Relaxed surfaces of Sr2NF (R-3m)

Miller indices refer to the conventional cell with roughly a = 3.7 Å, c = 18.5 Å. A slab's termination, or an adsorbate's site, needn't be the most stable one. Unless it was free, the lattice is the bulk crystal's, which may come from another functional.

A (10-14) slab (6 F, 6 N and 12 Sr atoms), relaxed in r2SCAN+rVV10:
24
Lattice="3.759 0 0 0 7.4523 0 0 0 28.8053" pbc="T T F"
Sr 0 3.864 7.734
F 1.879 1.88 7.877
N 1.879 5.474 7.947
Sr 0 7.247 7.882
F 0 3.693 10.367
Sr 1.879 5.691 10.398
N 0 7.442 10.423
Sr 1.879 1.732 10.493
Sr 0 0.168 12.988
N 1.879 1.908 13.081
F 1.879 5.631 13.107
Sr 0 3.638 13.169
Sr 1.879 2.051 15.637
F 0 0.057 15.698
N 0 3.78 15.724
Sr 1.879 5.52 15.817
Sr 0 3.956 18.313
F 1.879 1.995 18.438
N 1.879 5.699 18.382
Sr 0 7.449 18.408
N 0 0.214 20.858
F 0 3.808 20.928
Sr 1.879 5.894 20.923
Sr 1.879 1.824 21.072

A (0001) slab (6 F, 6 N and 12 Sr atoms), relaxed in r2SCAN+rVV10:
24
Lattice="3.759 0 0 0 6.5108 0 0 0 33.5735" pbc="T T F"
F 0 0.059 8.064
Sr 1.879 5.533 9.285
Sr 0 2.087 9.417
N 0 4.328 10.709
N 1.879 1.097 10.767
Sr 1.879 3.289 12.072
Sr 0 6.484 12.109
F 1.879 5.427 13.747
F 0 2.167 13.769
Sr 1.879 1.089 15.419
Sr 0 4.337 15.424
N 0 0 16.787
N 1.879 3.255 16.787
Sr 0 2.174 18.149
Sr 1.879 5.421 18.155
F 1.879 1.084 19.827
F 0 4.344 19.805
Sr 0 0.026 21.464
Sr 1.879 3.222 21.502
N 1.879 5.413 22.807
N 0 2.183 22.865
Sr 0 4.424 24.157
Sr 1.879 0.977 24.289
F 0 6.452 25.509

A (10-17) slab (14 F, 14 N and 28 Sr atoms), relaxed in r2SCAN+rVV10:
56
Lattice="3.759 0 0 0 19.4314 0 0 0 29.6083" pbc="T T F"
F 0 5.346 7.998
Sr 1.879 3.777 8.311
Sr 0 13.242 8.3
N 1.879 11.698 8.847
N 0 1.982 8.931
Sr 1.879 0.445 9.1
Sr 0 10.035 9.152
F 1.879 8.373 9.83
F 0 17.978 9.838
Sr 0 6.283 10.266
Sr 1.879 16.126 10.333
N 0 14.346 10.585
N 1.879 4.612 10.804
Sr 1.879 12.665 11.15
Sr 0 2.924 11.183
F 0 10.747 11.658
F 1.879 0.979 11.779
Sr 1.879 8.844 12.382
Sr 0 18.619 12.362
N 1.879 16.857 12.735
N 0 7.177 12.809
Sr 0 15.194 13.14
Sr 1.879 5.476 13.15
F 1.879 13.307 13.7
F 0 3.585 13.897
Sr 1.879 1.709 14.431
Sr 0 11.408 14.42
N 0 0 14.804
N 1.879 9.716 14.804
Sr 0 8.023 15.189
Sr 1.879 17.723 15.177
F 0 15.846 15.711
F 1.879 6.124 15.908
Sr 0 4.237 16.469
Sr 1.879 13.955 16.458
N 0 12.255 16.8
N 1.879 2.575 16.874
Sr 0 0.812 17.246
Sr 1.879 10.588 17.226
F 1.879 18.452 17.829
F 0 8.684 17.95
Sr 0 16.508 18.425
Sr 1.879 6.767 18.458
N 1.879 14.819 18.805
N 0 5.085 19.024
Sr 1.879 3.306 19.275
Sr 0 13.148 19.342
F 0 1.454 19.77
F 1.879 11.059 19.778
Sr 0 9.396 20.456
Sr 1.879 18.987 20.508
N 0 17.449 20.678
N 1.879 7.733 20.761
Sr 0 6.189 21.308
Sr 1.879 15.654 21.297
F 0 14.085 21.611

A (1 0 -1 10) slab (7 F, 7 N and 14 Sr atoms), relaxed in r2SCAN+rVV10:
28
Lattice="3.759 0 0 0 12.4277 0 0 0 26.2466" pbc="T T F"
Sr 0 6.326 7.784
N 1.879 4.88 8.557
F 0 11.045 8.647
Sr 0 3.314 9.14
Sr 1.879 9.562 9.221
N 0 7.743 9.834
F 1.879 1.747 10.05
Sr 1.879 6.243 10.671
Sr 0 12.284 10.789
F 0 4.411 11.511
N 1.879 10.612 11.522
Sr 0 9.06 12.137
Sr 1.879 2.668 12.508
N 0 1.058 13.123
F 1.879 7.272 13.123
Sr 1.879 11.876 13.738
Sr 0 5.484 14.109
N 1.879 3.932 14.725
F 0 10.133 14.736
Sr 0 2.26 15.458
Sr 1.879 8.3 15.575
F 1.879 0.369 16.197
N 0 6.801 16.413
Sr 1.879 4.982 17.025
Sr 0 11.229 17.107
F 0 3.498 17.599
N 1.879 9.664 17.689
Sr 0 8.218 18.463

A (10-14) slab (8 F, 8 N and 16 Sr atoms), relaxed in r2SCAN+rVV10 with the first 8 atoms held:
32
Lattice="3.759 0 0 0 7.4523 0 0 0 34.0978" pbc="T T F"
Sr 1.879 2.051 15.639
F 0 0.066 15.726
N 0 3.792 15.726
Sr 1.879 5.534 15.813
Sr 0 3.947 18.285
F 1.879 1.962 18.372
N 1.879 5.688 18.372
Sr 0 7.43 18.459
Sr 0 3.864 7.734
F 1.879 1.88 7.877
N 1.879 5.474 7.947
Sr 0 7.247 7.882
F 0 3.693 10.367
Sr 1.879 5.691 10.398
N 0 7.442 10.423
Sr 1.879 1.732 10.493
Sr 0 0.168 12.988
N 1.879 1.908 13.081
F 1.879 5.631 13.107
Sr 0 3.638 13.169
Sr 1.879 5.843 20.929
N 0 0.12 21.017
F 0 3.849 20.991
Sr 1.879 1.86 21.11
Sr 0 0.296 23.605
N 1.879 2.039 23.675
Sr 0 3.789 23.7
F 1.879 5.788 23.731
F 0 0.148 26.221
Sr 1.879 2.234 26.215
N 0 4.006 26.15
Sr 1.879 5.616 26.364
